Relaxed crystal structures

LiHSe (Ama2), relaxed in r2SCAN:
{"group": "Ama2", "cell": {"a": 6.377, "b": 5.912, "c": 5.84}, "sites": [["Li", "4a", 0, 0, 0], ["H", "4b", 0.25, 0.0674, 0.4429], ["Se", "4b", 0.25, 0.2396, 0.2623]]}

LiOH (P4/nmm), relaxed in r2SCAN:
{"group": "P4/nmm", "origin": 1, "cell": {"a": 3.51, "c": 4.28}, "sites": [["Li", "2a", 0, 0, 0], ["O", "2c", 0, 0.5, 0.1977], ["H", "2c", 0, 0.5, 0.4219]]}

SrLa2H4O2 (I4/mmm), relaxed in r2SCAN:
{"group": "I4/mmm", "cell": {"a": 4.114, "c": 17.376}, "sites": [["Sr", "2a", 0, 0, 0], ["La", "4e", 0, 0, 0.3207], ["O", "4d", 0, 0.5, 0.25], ["H", "8g", 0, 0.5, 0.0846]]}

La2MgH4O2 (I4/mmm), relaxed in r2SCAN:
{"group": "I4/mmm", "cell": {"a": 3.96, "c": 16.55}, "sites": [["Mg", "2a", 0, 0, 0], ["La", "4e", 0, 0, 0.3277], ["O", "4d", 0, 0.5, 0.25], ["H", "8g", 0, 0.5, 0.073]]}

SrTh2N2H4 (I4/mmm), relaxed in r2SCAN:
{"group": "I4/mmm", "cell": {"a": 4.099, "c": 17.211}, "sites": [["Sr", "2a", 0, 0, 0], ["Th", "4e", 0, 0, 0.3172], ["N", "4d", 0, 0.5, 0.25], ["H", "8g", 0, 0.5, 0.0852]]}

MgPH (Ama2), relaxed in r2SCAN:
{"group": "Ama2", "cell": {"a": 6.509, "b": 5.713, "c": 5.669}, "sites": [["Mg", "4a", 0, 0, 0], ["H", "4b", 0.25, 0.0548, 0.4535], ["P", "4b", 0.25, 0.2292, 0.2738]]}

Si5H4 (Imm2), relaxed in r2SCAN:
{"group": "Imm2", "cell": {"a": 3.975, "b": 12.093, "c": 5.886}, "sites": [["Si", "4d", 0, 0.3274, 0], ["Si", "4d", 0, 0.187, 0.7214], ["Si", "2b", 0, 0.5, 0.8137], ["H", "4d", 0, 0.0841, 0.8604], ["H", "4c", 0.211, 0, 0.1571]]}

CaY2H4O2 (I4/mmm), relaxed in r2SCAN:
{"group": "I4/mmm", "cell": {"a": 3.843, "c": 16.09}, "sites": [["Ca", "2a", 0, 0, 0], ["Y", "4e", 0, 0, 0.3206], ["O", "4d", 0, 0.5, 0.25], ["H", "8g", 0, 0.5, 0.0839]]}

CaY2H4O2 (Imm2), relaxed in r2SCAN:
{"group": "Imm2", "cell": {"a": 3.74, "b": 11.319, "c": 5.347}, "sites": [["Ca", "2a", 0, 0, 0], ["Y", "4d", 0, 0.3255, -0.0354], ["O", "4d", 0, 0.1755, 0.2325], ["H", "4d", 0, 0.1582, 0.7241], ["H", "2b", 0, 0.5, 0.2129], ["H", "2b", 0, 0.5, 0.7425]]}

CaTh2N2H4 (Imm2), relaxed in r2SCAN:
{"group": "Imm2", "cell": {"a": 3.949, "b": 11.8, "c": 5.623}, "sites": [["Ca", "2a", 0, 0, 0], ["Th", "4d", 0, 0.3252, -0.0439], ["N", "4d", 0, 0.1785, 0.2313], ["H", "4d", 0, 0.1546, 0.7233], ["H", "2b", 0, 0.5, 0.2048], ["H", "2b", 0, 0.5, 0.7188]]}

CaY2H4O2 (Imm2), relaxed in r2SCANh:
{"group": "Imm2", "cell": {"a": 3.734, "b": 11.31, "c": 5.341}, "sites": [["Ca", "2a", 0, 0, 0], ["Y", "4d", 0, 0.3254, -0.0357], ["O", "4d", 0, 0.1756, 0.2323], ["H", "4d", 0, 0.158, 0.7241], ["H", "2b", 0, 0.5, 0.2132], ["H", "2b", 0, 0.5, 0.7428]]}

CaY2H4O2 (P-3m1), relaxed in r2SCAN:
{"group": "P-3m1", "cell": {"a": 3.739, "c": 9.268}, "sites": [["Ca", "1a", 0, 0, 0], ["Y", "2d", "1/3", "2/3", 0.3218], ["O", "2c", 0, 0, 0.2583], ["H", "2d", "1/3", "2/3", 0.0793], ["H", "2d", "1/3", "2/3", 0.5682]]}

CaY2H4O2 (Imm2), relaxed in r2SCANh:
{"group": "Imm2", "cell": {"a": 3.683, "b": 5.474, "c": 11.403}, "sites": [["Y", "2a", 0, 0, 0], ["Ca", "2a", 0, 0, 0.3509], ["Y", "2a", 0, 0, 0.6528], ["O", "4d", 0, 0.2533, 0.5087], ["H", "4d", 0, 0.2348, 0.8294], ["H", "4d", 0, 0.2594, 0.1742]]}

CaY2H4O2 (C2/m), relaxed in r2SCAN:
{"group": "I2/m", "cell": {"a": 5.362, "b": 3.772, "c": 11.422, "beta": 90.15}, "sites": [["Ca", "2a", 0, 0, 0], ["Y", "4i", 0.0317, 0, 0.3268], ["O", "4i", 0.2532, 0, 0.1605], ["H", "4i", 0.7463, 0, 0.1773], ["H", "4i", 0.2378, 0, 0.5139]]}

CaLa2H4O2 (Imm2), relaxed in r2SCAN:
{"group": "Imm2", "cell": {"a": 3.986, "b": 11.852, "c": 5.655}, "sites": [["Ca", "2a", 0, 0, 0], ["La", "4d", 0, 0.3274, -0.0391], ["O", "4d", 0, 0.1718, 0.2261], ["H", "4d", 0, 0.1541, 0.7262], ["H", "2b", 0, 0.5, 0.2249], ["H", "2b", 0, 0.5, 0.7145]]}

CaLu2H4O2 (Imm2), relaxed in r2SCAN:
{"group": "Imm2", "cell": {"a": 3.655, "b": 11.101, "c": 5.242}, "sites": [["Ca", "2a", 0, 0, 0], ["Lu", "4d", 0, 0.3253, -0.0326], ["O", "4d", 0, 0.1769, 0.2368], ["H", "4d", 0, 0.1594, 0.7253], ["H", "2b", 0, 0.5, 0.2081], ["H", "2b", 0, 0.5, 0.7519]]}
